Relaxed structures: P63/mmc WSe2(0001) on P-3m1 MgAl2C2(0001)

1 cell of WSe2(0001) on 1 of MgAl2C2(0001), with [1-210] along [11-20]; the film is strained by +2.0% and +2.0% in the plane and −0.6% along its normal. The learned potential PET-MAD placed the film on the substrate, for up to three pairs of terminations. DFT then relaxed up to 6 Å on each side of the interface, with the rest of the substrate held and the rest of the film rigid, and the same atoms of each slab alone.

The interface (8 Al, 8 C, 4 Mg, 8 Se and 4 W atoms), relaxed in r2SCAN+rVV10:
32
Lattice="3.3662 0 0 -1.6831 2.9152 0 0 0 60.48" pbc="T T F"
Al 1.682 0.975 6.825
C 0 1.946 7.256
Mg 0.001 0.004 8.842
C 1.684 0.973 10.398
Al -0.001 1.944 10.859
Al 1.683 0.972 12.591
C 0 1.944 13.055
Mg 0 0 14.609
C 1.683 0.972 16.162
Al 0 1.944 16.627
Al 1.683 0.972 18.351
C 0 1.944 18.815
Mg 0 0 20.369
C 1.683 0.972 21.922
Al 0 1.944 22.387
Al 1.683 0.973 24.121
C 0 1.945 24.571
Mg 1.683 2.914 26.146
C 1.684 0.968 27.681
Al 0 1.94 28.143
Se -0.004 1.933 30.87
W 1.679 2.905 32.51
Se -0.004 1.933 34.15
Se 1.686 0.954 37.399
W 1.686 2.897 39.044
Se 1.686 0.953 40.689
Se 1.686 2.897 43.899
W 1.687 0.954 45.544
Se 1.686 2.897 47.189
Se 1.692 0.96 50.521
W -1.675 2.903 52.159
Se 1.693 0.962 53.8

The strained slab of P63/mmc WSe2(0001) alone (8 Se and 4 W atoms), relaxed in r2SCAN+rVV10:
12
Lattice="3.3662 0 0 -1.6831 2.9152 0 0 0 36" pbc="T T F"
Se -0.004 1.937 6.526
W 1.679 2.909 8.168
Se -0.004 1.937 9.808
Se 1.685 0.952 13.038
W 1.685 2.896 14.683
Se 1.685 0.952 16.328
Se 1.686 2.895 19.539
W 1.686 0.952 21.183
Se 1.686 2.895 22.828
Se 1.691 0.958 26.16
W -1.675 2.901 27.798
Se 1.692 0.96 29.439
